Relaxed point defects in C2N3 (Cmce)

Each is one defect in a periodic cell, named by the atoms that it adds and removes. Nearby atoms may have rearranged, and its site needn't be the most stable one. Unless it was free, the lattice is the bulk crystal's, which may come from another functional.

V in place of one C atom (C31N48V, charge -1, atomic moments summing to 1.8 μB), loosely relaxed in HSE06:
80
Lattice="6.446 8.6975 0 6.446 -8.6975 0 6.446 0 -9.5042" pbc="T T T"
N 11.237 -5.458 -9.316
N 11.55 0.383 -9.251
V 12.896 -6.626 -9.17
N 13.931 0.299 -9.174
N 14.432 -4.128 -8.95
C 12.751 0.859 -8.911
N 15.279 4.505 -8.792
N 10.368 4.583 -8.848
N 11.23 -4.236 -8.71
C 15.592 -3.568 -8.698
C 10.051 -3.706 -8.502
N 12.051 -8.38 -8.086
C 15.626 -2.261 -8.117
C 12.774 2.054 -8.127
C 10.047 -2.448 -7.808
N 15.788 -1.242 -7.605
C 5.681 -0.652 -7.468
N 12.786 2.974 -7.434
C 13.075 -6.11 -7.205
N 10.014 -1.467 -7.208
N 12.932 -1.489 -6.807
C 5.948 -1.833 -6.684
N 7.233 -2.168 -6.608
N 9.665 -5.713 -6.424
N 9.81 3.106 -6.377
N 6.613 2.695 -6.052
C 12.938 -2.304 -5.994
N 11.395 6.268 -6.038
C 9.641 -6.724 -5.875
N 7.537 -3.218 -5.901
C 9.802 2.096 -5.824
C 6.522 -3.862 -5.322
N 11.69 5.223 -5.326
C 9.639 -7.947 -5.144
C 9.775 0.837 -5.15
C 12.937 -3.347 -5.018
N 14.9 0.174 -4.926
N 8.574 0.307 -4.924
N 10.955 0.272 -4.884
N 4.383 0.276 -4.779
N 11.749 -3.774 -4.584
C 13.265 3.65 -4.581
N 7.678 4.957 -4.546
N 10.93 -0.851 -4.234
N 14.899 -0.88 -4.172
N 8.552 -0.797 -4.239
N 4.378 -0.767 -4.006
N 13.476 2.693 -3.976
C 9.728 -1.295 -3.863
N 11.751 -4.829 -3.832
N 7.683 3.902 -3.794
C 9.634 7.429 -3.681
C 6.498 3.328 -3.587
C 9.657 -2.432 -3.001
C 6.504 2.07 -2.92
C 9.65 6.308 -2.798
N 6.503 1.045 -2.399
N 3.106 1.314 -2.401
N 9.513 -3.313 -2.273
N 6.331 -3.344 -2.244
N 9.713 5.407 -2.084
N 9.849 0.906 -1.984
C 6.285 -2.426 -1.551
N 12.519 -0.573 -1.597
C 2.931 2.035 -1.523
N 13.006 0.553 -1.16
C 9.95 1.759 -1.216
N 6.396 4.701 -1.228
C 6.654 5.822 -1.166
C 6.884 7.209 -1.05
C 6.271 -1.255 -0.733
C 2.793 3.004 -0.497
N 7.464 -0.803 -0.353
N 5.088 -0.717 -0.44
N 1.154 0.328 -0.368
N 1.391 -0.951 -0.276
C 10.015 2.854 -0.301
N 3.937 3.515 -0.092
N 8.006 -5.33 -0.036
N 8.863 3.404 -0.043

Te in place of one C atom (C31N48Te), loosely relaxed in r2SCAN+rVV10:
80
Lattice="6.446 8.6975 0 6.446 -8.6975 0 6.446 0 -9.5042" pbc="T T T"
N 10.82 -3.66 -9.367
N 14.964 -3.659 -9.362
N 7.902 0.366 -9.229
N 17.883 0.364 -9.228
N 11.686 0.521 -9.123
N 14.094 0.524 -9.126
N 10.903 4.863 -9.114
N 14.882 4.858 -9.115
C 9.636 -3.289 -8.856
C 16.148 -3.285 -8.854
C 12.89 1.008 -8.78
C 9.642 -2.197 -7.934
C 16.145 -2.193 -7.933
C 12.889 2.119 -7.886
C 12.889 -5.812 -7.731
N 12.888 -4.648 -7.706
Te 6.445 0.857 -7.435
N 6.449 -1.774 -7.314
N 9.739 -5.621 -7.062
N 9.617 -1.355 -7.139
N 16.169 -1.35 -7.139
N 12.889 2.957 -7.089
N 9.598 3.088 -7.057
N 12.896 -1.059 -6.813
C 6.453 -2.527 -6.434
C 9.73 -6.477 -6.28
C 9.607 2.229 -6.279
C 12.891 -2 -6.139
C 9.715 -7.602 -5.4
C 6.452 -3.529 -5.426
C 12.89 -3.215 -5.389
C 9.624 1.1 -5.403
N 7.645 4.926 -5.151
N 11.687 -3.765 -5.146
N 10.83 0.602 -5.095
N 14.955 0.601 -5.086
N 7.654 -3.945 -4.998
N 4.465 0.626 -4.994
N 8.429 0.627 -4.999
N 11.695 4.754 -4.999
N 11.687 -4.883 -4.464
N 7.643 3.809 -4.469
N 10.841 -0.507 -4.396
N 14.946 -0.51 -4.387
N 4.46 -0.497 -4.317
N 8.435 -0.496 -4.322
N 7.652 -5.009 -4.236
N 11.693 3.691 -4.238
C 9.645 -1.03 -4.081
C 6.442 3.355 -4.071
C 9.697 7.663 -4.081
C 12.895 3.148 -3.97
C 9.68 -2.219 -3.295
C 9.663 6.467 -3.305
C 12.892 1.941 -3.216
C 6.442 2.256 -3.161
N 9.769 -3.136 -2.595
N 12.887 0.976 -2.578
N 9.575 5.541 -2.616
N 6.449 -3.031 -2.356
N 6.444 1.414 -2.365
N 6.451 5.53 -2.366
N 3.235 1.241 -2.255
N 9.657 1.238 -2.257
C 6.446 -2.185 -1.566
C 6.449 6.413 -1.612
C 3.243 2.156 -1.546
C 9.648 2.152 -1.548
C 6.445 -1.057 -0.692
C 3.249 3.333 -0.741
C 9.642 3.329 -0.743
C 6.448 7.47 -0.697
N 4.381 -4.759 -0.574
N 8.51 -4.758 -0.57
N 1.146 -0.576 -0.394
N 5.24 -0.562 -0.356
N 7.65 -0.559 -0.358
N 11.748 -0.578 -0.393
N 4.455 3.778 -0.344
N 8.436 3.773 -0.345

Te in place of one C atom (C31N48Te, charge +1, atomic moments summing to 0.7 μB), loosely relaxed in r2SCAN+rVV10:
80
Lattice="6.446 8.6975 0 6.446 -8.6975 0 6.446 0 -9.5042" pbc="T T T"
N 10.849 -3.714 -9.403
N 14.936 -3.698 -9.394
N 10.885 4.906 -9.204
N 14.901 4.895 -9.207
N 7.878 0.268 -9.078
N 17.923 0.281 -9.073
N 11.689 0.503 -9.092
N 14.099 0.507 -9.095
C 9.67 -3.308 -8.907
C 16.117 -3.295 -8.901
C 12.894 1.002 -8.768
C 9.695 -2.23 -7.97
C 16.098 -2.217 -7.963
C 12.892 2.135 -7.902
C 12.884 -5.895 -7.692
N 12.886 -4.729 -7.72
Te 6.456 0.785 -7.297
N 6.451 -1.786 -7.242
N 9.689 -1.39 -7.172
N 16.107 -1.378 -7.164
N 9.686 -5.512 -7.052
N 12.892 2.994 -7.125
N 9.653 3.201 -7.05
N 12.896 -1.09 -6.801
C 6.452 -2.548 -6.371
C 9.599 -6.377 -6.286
C 9.736 2.328 -6.292
C 12.894 -2.039 -6.136
C 9.741 1.167 -5.466
C 9.595 -7.532 -5.45
C 6.451 -3.565 -5.373
C 12.892 -3.253 -5.385
N 4.348 0.618 -5.189
N 8.544 0.61 -5.215
N 11.689 -3.806 -5.142
N 10.928 0.658 -5.097
N 14.854 0.655 -5.084
N 7.647 4.886 -5.145
N 7.657 -3.991 -4.969
N 11.689 4.709 -4.972
N 11.687 -4.921 -4.457
N 4.382 -0.486 -4.5
N 8.508 -0.492 -4.524
N 7.644 3.77 -4.46
N 14.876 -0.453 -4.392
N 10.905 -0.449 -4.406
N 7.655 -5.034 -4.179
N 11.686 3.665 -4.183
C 9.697 -0.967 -4.115
C 6.442 3.318 -4.057
C 9.638 7.727 -4.105
C 12.893 3.16 -3.865
C 9.697 -2.112 -3.27
C 9.636 6.575 -3.27
C 6.44 2.197 -3.172
C 12.89 2.006 -3.031
N 9.755 -3.003 -2.534
N 9.582 5.676 -2.542
N 6.451 -2.992 -2.385
N 6.439 1.314 -2.423
N 6.447 5.571 -2.43
N 12.887 1.082 -2.335
N 3.264 1.179 -2.228
N 9.614 1.17 -2.24
C 6.45 -2.173 -1.566
C 3.27 2.125 -1.56
C 9.614 2.113 -1.569
C 6.447 6.418 -1.638
C 3.257 3.324 -0.787
C 9.631 3.312 -0.794
C 6.45 -1.066 -0.666
C 6.447 7.446 -0.694
N 4.385 -4.809 -0.616
N 8.504 -4.793 -0.607
N 4.457 3.815 -0.428
N 8.434 3.805 -0.43
N 1.127 -0.632 -0.278
N 5.243 -0.584 -0.318
N 7.656 -0.581 -0.319
N 11.774 -0.627 -0.272

Te in place of one C atom (C31N48Te, charge +2), loosely relaxed in r2SCAN+rVV10:
80
Lattice="6.446 8.6975 0 6.446 -8.6975 0 6.446 0 -9.5042" pbc="T T T"
N 7.524 0.431 -9.495
N 18.038 0.508 -9.455
C 12.803 -7.662 -9.3
N 10.749 -4.696 -9.324
N 10.768 4.595 -9.287
N 11.696 0.696 -9.196
N 14.09 0.65 -9.075
N 14.937 -4.66 -9.001
N 14.79 5.136 -9.006
C 16.009 -3.798 -8.821
N 10.685 -3.563 -8.711
C 9.505 -2.943 -8.666
C 12.881 1.128 -8.73
N 13.896 -4.543 -8.214
Te 12.51 -5.937 -8.061
C 15.853 -2.651 -8.015
C 9.456 -1.673 -8.034
C 12.858 2.233 -7.827
N 9.422 -0.674 -7.447
N 15.797 -1.708 -7.341
N 6.256 -1.402 -7.316
N 12.846 3.091 -7.049
N 9.529 -5.528 -6.854
N 12.685 -1.121 -6.844
N 9.708 2.895 -6.822
C 6.256 -2.182 -6.457
C 9.548 -6.539 -6.286
C 12.957 -2.046 -6.198
C 9.692 2.026 -6.057
N 12.245 -4.217 -5.731
N 4.349 0.288 -5.563
C 16.043 0.894 -5.627
C 13.183 -3.277 -5.52
C 6.3 -3.208 -5.466
N 14.872 0.347 -5.268
C 9.636 0.932 -5.144
N 12.295 -5.29 -4.983
N 7.522 -3.564 -5.025
N 11.575 4.987 -5.028
N 7.918 5.14 -4.931
N 4.414 -0.766 -4.792
N 10.803 0.373 -4.792
N 8.408 0.578 -4.726
N 14.933 -0.723 -4.523
N 7.584 -4.644 -4.289
N 11.639 3.921 -4.276
N 7.981 4.065 -4.202
C 9.723 7.565 -4.175
C 6.845 3.344 -4.087
N 10.729 -0.687 -4.028
N 8.333 -0.477 -3.956
C 12.868 3.432 -4.029
C 9.495 -1.095 -3.674
C 12.947 2.212 -3.292
C 6.746 2.361 -3.067
C 9.802 6.617 -3.109
C 9.418 -2.28 -2.881
N 3.506 1.214 -2.846
N 13.01 1.247 -2.654
N 6.109 5.538 -2.602
N 9.361 -3.236 -2.23
N 6.619 1.59 -2.212
N 9.836 1.68 -2.236
N 9.831 5.915 -2.187
C 3.451 1.948 -1.955
C 6.204 6.422 -1.86
N 6.428 -3.405 -1.521
C 9.77 2.505 -1.424
C 6.454 -2.32 -1.11
C 12.705 -1.136 -1.003
C 3.356 2.915 -0.918
N 11.526 -0.595 -0.661
N 1.032 -0.746 -0.559
C 6.461 -1.01 -0.536
N 4.491 3.547 -0.544
C 9.666 3.556 -0.485
N 8.592 -5.623 -0.393
N 5.262 -0.432 -0.35
N 7.658 -0.455 -0.273
N 8.446 4.076 -0.215

Te in place of one C atom (C31N48Te, charge -2), loosely relaxed in r2SCAN+rVV10:
80
Lattice="6.446 8.6975 0 6.446 -8.6975 0 6.446 0 -9.5042" pbc="T T T"
N 10.827 -3.634 -9.316
N 14.104 0.511 -9.152
N 7.643 0.582 -9.238
N 11.697 0.61 -9.2
N 18.157 0.635 -9.24
N 14.881 4.865 -9.128
N 14.939 -3.758 -8.888
C 9.618 -3.246 -8.877
C 12.915 1.054 -8.851
N 10.902 4.96 -8.888
C 12.908 -7.681 -8.783
C 16.14 -3.225 -8.601
C 9.578 -2.104 -8.02
C 12.951 2.191 -7.991
C 16.13 -2.025 -7.827
N 12.756 -1.528 -7.363
N 12.798 -4.934 -7.27
N 9.528 -1.232 -7.259
N 12.983 3.065 -7.232
N 9.621 -5.686 -7.083
N 16.116 -1.09 -7.144
C 12.782 -2.606 -6.945
N 9.898 2.9 -6.922
N 6.407 -1.012 -6.849
Te 6.505 1.87 -6.817
C 9.555 -6.493 -6.253
C 12.822 -3.933 -6.329
C 6.425 -1.988 -6.228
C 9.931 2.025 -6.162
C 6.454 -3.216 -5.503
N 7.591 4.79 -5.394
C 9.518 -7.563 -5.31
N 11.629 -3.963 -5.33
C 9.909 0.893 -5.291
N 11.709 4.919 -5.261
N 7.672 -3.7 -5.22
N 11.083 0.337 -4.989
N 8.687 0.51 -4.866
N 4.269 0.694 -4.861
N 14.765 0.684 -4.943
N 11.702 -4.872 -4.482
N 7.695 -4.808 -4.492
N 11.733 3.824 -4.515
N 7.599 3.875 -4.54
N 11.043 -0.766 -4.252
N 8.637 -0.638 -4.217
N 4.248 -0.462 -4.226
N 14.737 -0.42 -4.212
C 6.448 3.188 -4.248
C 12.948 3.412 -4.117
C 9.814 -1.232 -3.971
C 9.488 7.697 -4.001
C 9.494 6.444 -3.32
C 9.735 -2.429 -3.197
C 6.493 2.211 -3.235
C 12.955 2.341 -3.177
N 9.519 5.459 -2.711
N 9.635 -3.346 -2.498
N 6.381 -2.948 -2.467
N 6.537 1.388 -2.417
N 12.941 1.525 -2.357
N 9.772 1.243 -2.228
N 3.246 1.45 -2.185
N 6.378 5.464 -2.1
C 6.387 -2.09 -1.691
C 9.728 2.155 -1.515
C 6.398 6.45 -1.491
C 3.267 2.279 -1.377
C 6.411 -0.978 -0.796
C 6.421 7.688 -0.775
C 9.689 3.333 -0.713
N 4.419 -4.75 -0.509
N 1.184 -0.486 -0.528
N 5.22 -0.46 -0.462
N 11.68 -0.442 -0.517
C 3.263 3.375 -0.465
N 7.628 -0.567 -0.404
N 8.472 3.756 -0.329
N 8.503 -4.867 -0.096
N 4.466 3.863 -0.111

Te in place of one C atom (C31N48Te, charge -1, atomic moments summing to 0.7 μB), relaxed in r2SCAN+rVV10:
80
Lattice="6.446 8.6975 0 6.446 -8.6975 0 6.446 0 -9.5042" pbc="T T T"
N 10.844 -3.644 -9.301
N 18.16 0.641 -9.251
N 14.088 0.49 -9.166
N 7.643 0.59 -9.238
N 11.683 0.579 -9.211
N 14.897 4.881 -9.128
N 14.943 -3.742 -8.902
C 9.638 -3.249 -8.855
C 12.898 1.037 -8.867
N 10.903 4.946 -8.88
C 12.907 -7.677 -8.778
C 16.147 -3.22 -8.602
C 9.605 -2.116 -7.987
C 12.932 2.174 -8.007
C 16.132 -2.018 -7.831
N 12.779 -1.516 -7.353
N 12.809 -4.921 -7.273
N 9.567 -1.25 -7.218
N 16.119 -1.078 -7.153
N 12.969 3.043 -7.245
N 9.608 -5.679 -7.08
C 12.805 -2.599 -6.948
N 9.879 2.888 -6.925
N 6.42 -1.008 -6.84
Te 6.5 1.885 -6.803
C 9.538 -6.493 -6.257
C 12.841 -3.927 -6.339
C 6.432 -1.99 -6.227
C 9.917 2.02 -6.158
C 6.455 -3.223 -5.514
N 7.61 4.78 -5.386
C 9.501 -7.565 -5.315
N 11.643 -3.95 -5.322
C 9.902 0.896 -5.277
N 11.71 4.902 -5.278
N 7.668 -3.731 -5.241
N 11.085 0.366 -4.942
N 8.688 0.49 -4.862
N 4.246 0.697 -4.859
N 14.744 0.68 -4.947
N 11.721 -4.859 -4.482
N 7.685 -4.832 -4.525
N 11.728 3.815 -4.541
N 7.605 3.868 -4.538
N 11.054 -0.736 -4.219
N 8.648 -0.645 -4.203
N 4.23 -0.443 -4.208
N 14.72 -0.422 -4.223
C 6.455 3.189 -4.232
C 12.937 3.398 -4.127
C 9.47 7.702 -3.995
C 9.832 -1.227 -3.949
C 9.475 6.451 -3.311
C 9.765 -2.434 -3.189
C 6.49 2.214 -3.217
C 12.944 2.339 -3.177
N 9.523 5.464 -2.706
N 9.662 -3.368 -2.513
N 6.388 -2.95 -2.504
N 6.518 1.391 -2.398
N 12.934 1.534 -2.346
N 9.762 1.246 -2.218
N 3.214 1.469 -2.204
N 6.387 5.472 -2.106
C 6.385 -2.098 -1.721
C 9.727 2.155 -1.502
C 6.407 6.462 -1.502
C 3.242 2.294 -1.392
C 6.402 -0.995 -0.817
C 6.432 7.698 -0.785
C 9.693 3.336 -0.703
N 4.428 -4.752 -0.496
N 1.192 -0.468 -0.532
N 5.209 -0.484 -0.47
N 11.691 -0.426 -0.532
C 3.255 3.385 -0.475
N 7.616 -0.578 -0.417
N 8.48 3.776 -0.326
N 8.497 -4.847 -0.102
N 4.458 3.852 -0.098

Te in place of one C atom (C31N48Te, charge +1, atomic moments summing to 0.7 μB), loosely relaxed in HSE06:
80
Lattice="6.446 8.6975 0 6.446 -8.6975 0 6.446 0 -9.5042" pbc="T T T"
N 7.629 0.793 -9.337
N 18.155 0.799 -9.348
C 12.893 -7.321 -9.197
N 11.197 4.981 -9.157
N 14.58 4.983 -9.156
N 11.689 0.396 -9.03
N 14.08 0.404 -9.04
Te 12.903 -5.216 -8.871
N 10.486 -3.794 -8.95
N 15.293 -3.782 -8.943
C 9.313 -3.201 -8.784
C 16.469 -3.191 -8.787
C 12.884 0.892 -8.702
C 9.368 -1.995 -8.025
C 16.419 -1.981 -8.035
C 12.884 2.061 -7.879
N 12.9 -1.818 -7.273
N 9.515 -1.096 -7.321
N 16.277 -1.079 -7.334
N 12.884 2.998 -7.21
N 9.558 -5.773 -7.034
N 12.969 -5.331 -7.003
N 6.445 -0.959 -7.032
N 9.773 2.959 -6.998
C 12.962 -2.861 -6.791
C 6.447 -1.889 -6.352
C 9.594 -6.634 -6.272
C 9.735 2.08 -6.256
C 13.009 -4.19 -6.184
C 6.447 -3.09 -5.576
C 9.611 -7.742 -5.368
C 9.717 0.957 -5.37
N 11.712 -4.27 -5.274
N 7.64 -3.609 -5.274
N 11.699 5.095 -5.265
N 7.622 4.505 -5.2
N 4.361 0.51 -4.978
N 8.52 0.501 -4.997
N 10.907 0.463 -5.027
N 14.867 0.462 -5.024
N 7.639 -4.704 -4.573
N 11.699 4.001 -4.564
N 11.751 -5.066 -4.364
N 7.588 3.595 -4.366
N 4.368 -0.579 -4.269
N 8.511 -0.587 -4.288
N 10.901 -0.61 -4.29
N 14.869 -0.609 -4.285
C 12.892 3.513 -4.223
C 9.702 -1.103 -3.972
C 6.472 3.02 -3.967
C 9.622 7.596 -3.97
C 12.893 2.394 -3.332
C 9.64 6.421 -3.152
C 9.683 -2.27 -3.144
C 6.448 1.999 -3.009
N 12.892 1.556 -2.541
N 9.642 -3.167 -2.423
N 9.682 5.52 -2.436
N 6.435 5.822 -2.396
N 6.42 1.16 -2.219
N 3.279 1.375 -2.229
N 9.585 1.37 -2.24
N 6.443 -3.284 -2.062
C 6.441 6.713 -1.665
C 3.423 2.226 -1.468
C 9.44 2.221 -1.479
C 6.439 -2.309 -1.446
C 6.444 7.852 -0.802
C 6.438 -1.138 -0.624
C 3.517 3.345 -0.593
C 9.355 3.34 -0.602
N 1.184 -0.379 -0.405
N 11.703 -0.374 -0.414
N 8.162 3.893 -0.354
N 5.242 -0.669 -0.267
N 7.634 -0.661 -0.278
N 4.716 3.889 -0.349
N 4.05 -4.914 -0.087
N 8.826 -4.904 -0.076

Te in place of one C atom (C31N48Te), loosely relaxed in HSE06:
80
Lattice="6.446 8.6975 0 6.446 -8.6975 0 6.446 0 -9.5042" pbc="T T T"
N 10.565 -3.645 -9.373
N 15.216 -3.643 -9.369
N 14.643 4.948 -9.196
N 11.138 4.953 -9.191
N 7.626 0.652 -9.075
N 18.154 0.653 -9.075
C 12.89 -7.465 -8.892
C 9.392 -3.201 -8.941
C 16.389 -3.198 -8.938
N 11.698 0.327 -8.854
N 14.083 0.327 -8.853
C 12.89 0.845 -8.557
Te 12.894 -5.39 -8.523
C 9.458 -2.112 -8.022
C 16.321 -2.108 -8.019
C 12.891 2.043 -7.781
N 9.686 -5.58 -7.213
N 9.593 -1.319 -7.199
N 16.187 -1.314 -7.197
N 9.651 3.116 -7.212
N 12.89 -1.942 -7.123
N 12.892 2.993 -7.133
N 6.445 -1.173 -6.926
N 12.893 -5.4 -6.61
C 12.892 -2.957 -6.578
C 9.653 -6.451 -6.461
C 9.684 2.244 -6.461
C 6.446 -2.092 -6.233
C 12.893 -4.254 -5.911
C 9.624 -7.574 -5.577
C 9.714 1.12 -5.578
C 6.447 -3.274 -5.431
N 4.361 0.628 -5.209
N 8.532 0.625 -5.209
N 10.92 0.666 -5.233
N 14.864 0.671 -5.229
N 7.639 -3.787 -5.122
N 11.7 4.911 -5.121
N 11.692 -4.258 -4.931
N 7.646 4.442 -4.93
N 4.333 -0.447 -4.481
N 8.559 -0.45 -4.481
N 10.948 -0.403 -4.494
N 14.837 -0.399 -4.491
N 7.641 -4.872 -4.408
N 11.699 3.826 -4.407
C 9.765 -0.926 -4.168
C 9.573 7.775 -4.167
N 11.752 -5.115 -4.062
C 12.893 3.346 -4.055
N 7.585 3.584 -4.061
C 6.446 2.954 -3.721
C 9.788 -2.082 -3.333
C 9.55 6.618 -3.332
C 12.893 2.229 -3.163
C 6.446 1.909 -2.796
N 9.805 -2.985 -2.62
N 9.533 5.714 -2.621
N 12.893 1.386 -2.379
N 6.447 -3.041 -2.283
N 3.295 1.334 -2.318
N 9.6 1.328 -2.32
N 6.445 5.833 -2.329
N 6.445 1.021 -2.06
C 3.454 2.261 -1.655
C 9.438 2.256 -1.659
C 6.446 -2.222 -1.473
C 6.444 6.68 -1.548
C 3.519 3.437 -0.85
C 9.372 3.432 -0.855
N 4.107 -4.712 -0.604
N 8.783 -4.71 -0.6
C 6.443 7.763 -0.62
C 6.445 -1.165 -0.513
N 4.702 3.878 -0.415
N 8.189 3.873 -0.421
N 1.184 -0.486 -0.208
N 11.703 -0.485 -0.209
N 5.253 -0.726 -0.108
N 7.637 -0.726 -0.106

Te in place of one C atom (C31N48Te, charge -1, atomic moments summing to 0.7 μB), loosely relaxed in HSE06:
80
Lattice="6.446 8.6975 0 6.446 -8.6975 0 6.446 0 -9.5042" pbc="T T T"
N 10.826 -3.673 -9.283
N 14.098 0.517 -9.202
N 7.62 0.627 -9.216
N 11.713 0.581 -9.234
N 18.153 0.66 -9.225
N 14.904 4.845 -9.072
N 14.955 -3.726 -9.007
C 12.913 1.03 -8.869
N 10.89 4.906 -8.907
C 12.89 -7.622 -8.769
C 9.633 -3.268 -8.843
C 16.148 -3.249 -8.643
C 9.618 -2.113 -8.002
C 12.932 2.144 -7.975
C 16.138 -2.064 -7.844
N 12.811 -4.855 -7.258
N 12.826 -1.478 -7.316
N 9.607 -1.229 -7.264
N 16.126 -1.138 -7.161
N 12.946 2.991 -7.198
N 9.564 -5.676 -6.995
C 12.834 -2.542 -6.877
N 6.437 -1.064 -6.89
N 9.884 2.903 -6.917
Te 6.483 1.953 -6.813
C 12.851 -3.874 -6.264
C 6.442 -2.026 -6.261
C 9.54 -6.516 -6.207
C 9.885 2.03 -6.167
C 6.45 -3.234 -5.502
N 7.624 4.802 -5.391
C 9.502 -7.625 -5.306
N 11.67 -3.901 -5.326
C 9.884 0.894 -5.298
N 7.646 -3.742 -5.206
N 11.707 4.929 -5.223
N 11.073 0.399 -4.957
N 14.743 0.613 -4.971
N 8.693 0.432 -4.923
N 4.227 0.596 -4.883
N 7.654 -4.821 -4.488
N 11.725 -4.824 -4.487
N 7.62 3.879 -4.546
N 11.715 3.855 -4.495
N 14.706 -0.484 -4.272
C 6.456 3.211 -4.289
N 8.684 -0.674 -4.247
N 11.07 -0.692 -4.249
N 4.197 -0.516 -4.218
C 12.91 3.407 -4.11
C 9.874 -1.207 -3.961
C 9.437 7.656 -3.988
C 6.482 2.229 -3.274
C 9.438 6.427 -3.264
C 9.83 -2.406 -3.189
C 12.913 2.32 -3.191
N 9.507 5.47 -2.629
N 9.718 -3.33 -2.513
N 6.42 -2.975 -2.451
N 6.504 1.405 -2.465
N 12.911 1.488 -2.397
N 9.746 1.289 -2.253
N 3.188 1.424 -2.199
N 6.407 5.527 -2.08
C 6.419 -2.108 -1.695
C 9.699 2.178 -1.524
C 6.413 6.508 -1.474
C 3.238 2.258 -1.409
C 6.433 -0.984 -0.816
C 9.671 3.337 -0.691
C 6.424 7.739 -0.747
N 4.401 -4.769 -0.474
N 5.247 -0.473 -0.487
N 7.635 -0.539 -0.451
N 1.172 -0.432 -0.481
N 11.689 -0.401 -0.486
C 3.255 3.371 -0.514
N 8.475 3.753 -0.272
N 8.506 -4.817 -0.206
N 4.446 3.822 -0.122

Te in place of one C atom (C31N48Te, charge -2), loosely relaxed in HSE06:
80
Lattice="6.446 8.6975 0 6.446 -8.6975 0 6.446 0 -9.5042" pbc="T T T"
N 10.822 -3.665 -9.287
N 14.101 0.521 -9.179
N 7.621 0.622 -9.226
N 11.715 0.59 -9.208
N 18.153 0.66 -9.225
N 14.899 4.83 -9.073
N 14.935 -3.729 -8.996
N 10.876 4.913 -8.899
C 12.893 -7.63 -8.776
C 9.625 -3.281 -8.837
C 12.918 1.036 -8.848
C 16.132 -3.256 -8.63
C 9.595 -2.132 -7.987
C 12.94 2.154 -7.961
C 16.127 -2.072 -7.83
N 12.822 -4.875 -7.271
N 12.813 -1.518 -7.345
N 9.567 -1.247 -7.252
N 16.122 -1.14 -7.154
N 12.958 3.01 -7.193
N 9.586 -5.664 -7.014
C 12.829 -2.577 -6.893
N 6.413 -1.062 -6.898
N 9.873 2.924 -6.912
Te 6.489 1.936 -6.822
C 12.85 -3.904 -6.261
C 6.423 -2.017 -6.257
C 9.583 -6.489 -6.21
C 9.862 2.055 -6.158
C 6.444 -3.225 -5.499
N 7.621 4.776 -5.4
C 9.547 -7.591 -5.302
N 11.666 -3.928 -5.345
C 9.86 0.915 -5.295
N 7.649 -3.71 -5.195
N 11.707 4.929 -5.223
N 11.047 0.396 -4.996
N 14.79 0.647 -4.984
N 8.668 0.48 -4.877
N 4.276 0.639 -4.859
N 7.664 -4.796 -4.475
N 11.713 -4.847 -4.492
N 7.623 3.86 -4.539
N 11.721 3.851 -4.493
N 11.048 -0.709 -4.296
N 14.739 -0.46 -4.288
C 6.453 3.206 -4.279
N 8.662 -0.655 -4.237
N 4.231 -0.504 -4.231
C 12.925 3.415 -4.115
C 9.85 -1.217 -4.006
C 9.471 7.665 -4.027
C 6.481 2.235 -3.254
C 9.462 6.428 -3.316
C 9.807 -2.423 -3.244
C 12.938 2.317 -3.206
N 9.513 5.475 -2.672
N 9.703 -3.337 -2.553
N 6.408 -2.957 -2.439
N 6.509 1.429 -2.426
N 12.93 1.48 -2.418
N 9.764 1.27 -2.235
N 3.208 1.405 -2.168
N 6.394 5.496 -2.052
C 6.412 -2.092 -1.682
C 9.716 2.172 -1.523
C 3.239 2.251 -1.389
C 6.398 6.478 -1.449
C 6.431 -0.972 -0.799
C 9.677 3.337 -0.699
C 6.416 7.716 -0.733
N 4.399 -4.752 -0.497
N 1.164 -0.456 -0.48
N 5.247 -0.461 -0.464
N 11.683 -0.417 -0.479
C 3.249 3.369 -0.502
N 7.634 -0.532 -0.431
N 8.477 3.739 -0.278
N 8.501 -4.818 -0.209
N 4.442 3.827 -0.115

Te in place of one C atom (C31N48Te, charge +2), loosely relaxed in HSE06:
80
Lattice="6.446 8.6975 0 6.446 -8.6975 0 6.446 0 -9.5042" pbc="T T T"
N 7.547 0.586 -9.47
N 10.811 -4.773 -9.358
N 18.068 0.634 -9.403
C 12.824 -7.546 -9.237
N 11.699 0.605 -9.227
N 10.726 4.652 -9.188
N 14.871 5.101 -9.165
N 14.895 -4.562 -8.975
N 14.079 0.524 -9.049
N 10.731 -3.634 -8.753
C 9.571 -3.006 -8.759
C 12.88 1.06 -8.807
C 15.967 -3.747 -8.729
N 13.823 -4.432 -8.224
Te 12.469 -5.799 -8.08
C 9.506 -1.742 -8.111
C 12.857 2.242 -8.003
C 15.84 -2.628 -7.877
N 9.457 -0.761 -7.512
N 12.835 3.175 -7.328
N 15.806 -1.716 -7.173
N 6.347 -1.177 -7.227
N 9.534 -5.722 -7.054
N 12.696 -1.178 -6.813
N 9.578 2.87 -6.817
C 6.37 -2.038 -6.462
C 9.519 -6.653 -6.376
C 12.878 -2.088 -6.129
C 9.645 1.99 -6.079
C 6.414 -3.16 -5.575
C 16.013 0.861 -5.575
N 12.016 -4.16 -5.496
C 13.032 -3.3 -5.389
N 4.328 0.306 -5.45
N 7.626 -3.602 -5.233
C 9.632 0.866 -5.197
N 11.686 5.025 -5.195
N 14.86 0.389 -5.111
N 10.8 0.309 -4.888
N 12.067 -5.239 -4.765
N 8.417 0.47 -4.809
N 7.757 5.121 -4.803
N 4.407 -0.731 -4.676
N 7.668 -4.68 -4.503
N 11.726 3.955 -4.461
N 14.936 -0.654 -4.341
C 12.94 3.484 -4.165
N 10.749 -0.756 -4.143
N 8.365 -0.59 -4.06
N 7.82 4.037 -4.094
C 9.716 7.574 -4.095
C 6.698 3.314 -3.993
C 9.535 -1.162 -3.764
C 12.973 2.322 -3.331
C 9.817 6.549 -3.101
C 6.687 2.248 -3.047
C 9.473 -2.318 -2.925
N 3.522 1.305 -2.764
N 12.97 1.422 -2.613
N 6.654 1.416 -2.253
N 9.847 1.59 -2.269
N 6.133 5.529 -2.308
N 9.397 -3.226 -2.223
N 9.906 5.786 -2.243
C 3.426 2.052 -1.896
N 6.439 -3.425 -1.656
C 6.228 6.473 -1.656
C 9.843 2.423 -1.473
C 6.455 -2.364 -1.204
C 3.316 3.022 -0.866
C 6.284 7.669 -0.879
C 6.457 -1.082 -0.563
C 9.757 3.497 -0.553
N 1.057 -0.581 -0.537
N 11.554 -0.496 -0.545
N 4.439 3.637 -0.469
N 8.552 -5.496 -0.368
N 5.263 -0.523 -0.366
N 8.542 4.041 -0.362
N 7.647 -0.592 -0.21
